Relaxed structures: F-43m BN(110) on Fm-3m Na2S(110)

3 cells of BN(110) on 1 of Na2S(110), with [1-1-2] along [1-10]; the film is strained by +3.5% and +3.5% in the plane and −0.6% along its normal. The learned potential PET-MAD placed the film on the substrate, for up to three pairs of terminations. DFT then relaxed up to 6 Å on each side of the interface, with the rest of the substrate held and the rest of the film rigid, and the same atoms of each slab alone.

The interface (33 B, 33 N, 16 Na and 8 S atoms), relaxed in r2SCAN+rVV10:
90
Lattice="4.5791 0 0 0 6.4759 0 0 0 44.8" pbc="T T F"
Na 0.003 1.747 7.169
S 2.294 3.237 7.197
Na 0.004 4.723 7.175
S 0 0.001 9.35
Na 2.29 1.627 9.429
Na 2.289 4.849 9.427
Na 0 1.619 11.698
S 2.29 3.238 11.698
Na 0 4.857 11.698
S 0 0 13.987
Na 2.29 1.619 13.987
Na 2.29 4.857 13.987
Na 0 1.619 16.277
S 2.29 3.238 16.277
Na 0 4.857 16.277
S 0 0 18.567
Na 2.29 1.619 18.567
Na 2.29 4.857 18.567
Na 0.013 1.659 20.849
S 2.288 3.239 20.832
Na 4.558 4.818 20.811
Na 2.212 5.045 22.889
S 0.028 0.029 23.03
Na 2.42 1.63 23.216
B 4.076 0.403 25.003
N 4.179 1.99 25.07
N 1.171 4.087 25.089
N 2.647 6.232 25.082
B 0.901 2.645 25.31
B 2.458 4.796 25.351
B 1.842 0.346 26.253
N 1.865 1.959 26.259
B 3.375 2.519 26.263
N 3.406 4.132 26.289
B 0.316 4.713 26.26
N 0.336 6.294 26.253
B 4.14 0.362 27.555
N 4.136 1.985 27.579
B 1.076 2.525 27.595
N 1.084 4.146 27.584
B 2.608 4.692 27.606
N 2.61 6.3 27.585
B 1.854 0.364 28.838
N 1.852 1.984 28.838
B 3.381 2.523 28.838
N 3.379 4.143 28.838
B 0.328 4.682 28.838
N 0.326 6.302 28.838
B 4.144 0.364 30.107
N 4.142 1.984 30.107
B 1.091 2.523 30.107
N 1.089 4.143 30.107
B 2.617 4.682 30.107
N 2.615 6.302 30.107
B 1.854 0.364 31.376
N 1.852 1.984 31.376
B 3.381 2.523 31.376
N 3.379 4.143 31.376
B 0.328 4.682 31.376
N 0.326 6.302 31.376
B 4.144 0.364 32.645
N 4.142 1.984 32.645
B 1.091 2.523 32.645
N 1.089 4.143 32.645
B 2.617 4.682 32.645
N 2.615 6.302 32.645
B 1.854 0.364 33.914
N 1.852 1.984 33.914
B 3.381 2.523 33.914
N 3.379 4.143 33.914
B 0.328 4.682 33.914
N 0.326 6.302 33.914
B 4.138 0.369 35.157
N 4.14 1.986 35.17
B 1.085 2.527 35.157
N 1.087 4.144 35.17
B 2.612 4.686 35.157
N 2.613 6.303 35.17
B 1.851 0.368 36.502
N 1.878 1.967 36.491
B 3.377 2.526 36.502
N 3.404 4.125 36.491
B 0.324 4.685 36.502
N 0.351 6.284 36.491
B 3.982 0.479 37.466
B 0.929 2.638 37.466
B 2.456 4.796 37.466
N 4.213 1.936 37.668
N 1.161 4.094 37.668
N 2.687 6.253 37.668

The strained slab of F-43m BN(110) alone (33 B and 33 N atoms), relaxed in r2SCAN+rVV10:
66
Lattice="4.5791 0 0 0 6.4759 0 0 0 25.6" pbc="T T F"
N 4.207 1.943 6.505
N 1.154 4.102 6.503
N 2.677 6.261 6.507
B 3.978 0.484 6.7
B 0.927 2.643 6.701
B 2.454 4.801 6.699
B 1.838 0.379 7.669
N 1.868 1.977 7.687
B 3.366 2.536 7.667
N 3.395 4.136 7.686
B 0.315 4.695 7.667
N 0.341 6.293 7.685
B 4.129 0.376 9.014
N 4.132 1.994 9.007
B 1.077 2.538 9.016
N 1.078 4.155 9.008
B 2.602 4.696 9.016
N 2.604 6.313 9.006
B 1.848 0.371 10.262
N 1.846 1.991 10.262
B 3.374 2.53 10.262
N 3.373 4.15 10.262
B 0.322 4.688 10.262
N 0.32 6.308 10.262
B 4.138 0.371 11.531
N 4.136 1.991 11.531
B 1.085 2.53 11.531
N 1.083 4.15 11.531
B 2.611 4.688 11.531
N 2.609 6.308 11.531
B 1.848 0.371 12.8
N 1.846 1.991 12.8
B 3.374 2.53 12.8
N 3.373 4.15 12.8
B 0.322 4.688 12.8
N 0.32 6.308 12.8
B 4.138 0.371 14.069
N 4.136 1.991 14.069
B 1.085 2.53 14.069
N 1.083 4.15 14.069
B 2.611 4.688 14.069
N 2.609 6.308 14.069
B 1.848 0.371 15.338
N 1.846 1.991 15.338
B 3.374 2.53 15.338
N 3.373 4.15 15.338
B 0.322 4.688 15.338
N 0.32 6.308 15.338
B 4.132 0.376 16.581
N 4.134 1.992 16.594
B 1.079 2.534 16.581
N 1.081 4.151 16.594
B 2.606 4.693 16.581
N 2.607 6.309 16.594
B 1.845 0.374 17.925
N 1.872 1.973 17.915
B 3.371 2.533 17.925
N 3.398 4.132 17.915
B 0.318 4.692 17.925
N 0.345 6.291 17.915
B 3.976 0.486 18.89
B 0.923 2.644 18.89
B 2.45 4.803 18.89
N 4.207 1.943 19.092
N 1.154 4.101 19.092
N 2.681 6.26 19.092
